Relaxed structures: PdIn2

The outermost plane of In on both faces of a (111) film of PdIn2 was replaced by Al, Zn or Cd. The film has 6 atoms in its cell. They relaxed, at the in-plane lattice that an earlier step gave it.

A (111) film of PdIn2, about 7 Å thick, relaxed in PBEsol:
6
Lattice="4.4941 0 0 -2.2471 3.892 0 0 0 18.5028" pbc="T T F"
In 0 0 6.527
Pd 2.247 1.297 7.388
In 0 2.595 8.38
In 2.247 1.297 10.123
Pd 0 2.595 11.115
In 0 0 11.976

A (111) film of PdIn2, about 7 Å thick, relaxed in r2SCAN:
6
Lattice="4.4941 0 0 -2.2471 3.892 0 0 0 18.5028" pbc="T T F"
In 0 0 6.457
Pd 2.247 1.297 7.366
In 0 2.595 8.382
In 2.247 1.297 10.12
Pd 0 2.595 11.137
In 0 0 12.046

A (111) film of PdIn2, about 7 Å thick, with Al for the outermost In, relaxed in PBEsol:
6
Lattice="4.4941 0 0 -2.2471 3.892 0 0 0 18.3571" pbc="T T F"
Al 0 0 7.121
Pd 2.247 1.297 7.467
In 0 2.595 8.132
In 2.247 1.297 10.225
Pd 0 2.595 10.89
Al 0 0 11.236

A (111) film of PdIn2, about 7 Å thick, with Al for the outermost In, relaxed in r2SCAN:
6
Lattice="4.4941 0 0 -2.2471 3.892 0 0 0 18.3571" pbc="T T F"
Al 0 0 7.091
Pd 2.247 1.297 7.455
In 0 2.595 8.115
In 2.247 1.297 10.242
Pd 0 2.595 10.902
Al 0 0 11.266

A (111) film of PdIn2, about 7 Å thick, with Zn for the outermost In, relaxed in PBEsol:
6
Lattice="4.4941 0 0 -2.2471 3.892 0 0 0 18.3571" pbc="T T F"
Zn 0 0 7.24
Pd 2.247 1.297 7.495
In 0 2.595 8.157
In 2.247 1.297 10.201
Pd 0 2.595 10.862
Zn 0 0 11.117

A (111) film of PdIn2, about 7 Å thick, with Zn for the outermost In, relaxed in r2SCAN:
6
Lattice="4.4941 0 0 -2.2471 3.892 0 0 0 18.3571" pbc="T T F"
Zn 0 0 7.203
Pd 2.247 1.297 7.48
In 0 2.595 8.15
In 2.247 1.297 10.207
Pd 0 2.595 10.877
Zn 0 0 11.154

A (111) film of PdIn2, about 7 Å thick, with Cd for the outermost In, relaxed in PBEsol:
6
Lattice="4.4941 0 0 -2.2471 3.892 0 0 0 18.3571" pbc="T T F"
Cd 0 0 6.685
Pd 2.247 1.297 7.482
In 0 2.595 8.179
In 2.247 1.297 10.178
Pd 0 2.595 10.875
Cd 0 0 11.672

A (111) film of PdIn2, about 7 Å thick, with Cd for the outermost In, relaxed in r2SCAN:
6
Lattice="4.4941 0 0 -2.2471 3.892 0 0 0 18.3571" pbc="T T F"
Cd 0 0 6.621
Pd 2.247 1.297 7.463
In 0 2.595 8.178
In 2.247 1.297 10.179
Pd 0 2.595 10.894
Cd 0 0 11.737
